Relaxed structures: Pd5In3 with Bi on 6 of 12 In sites

The cell and atoms relaxed within their starting symmetry. The learned potential PET-MAD chose the sites of any additives.

The crystal (Bi3In3Pd10), relaxed in r2SCAN:
{"group": "P2/m", "cell": {"a": 5.734, "b": 4.318, "c": 11.943, "beta": 99.4}, "sites": [["Bi", "1c", 0, 0, 0.5], ["Bi", "2n", 0.4349, 0.5, 0.3441], ["In", "1d", 0.5, 0, 0], ["In", "2n", 0.1266, 0.5, 0.8712], ["Pd", "1a", 0, 0, 0], ["Pd", "1g", 0.5, 0, 0.5], ["Pd", "2m", 0.1519, 0, 0.2418], ["Pd", "2m", 0.3483, 0, 0.772], ["Pd", "2n", 0.0715, 0.5, 0.6441], ["Pd", "2n", 0.3446, 0.5, 0.1015]]}
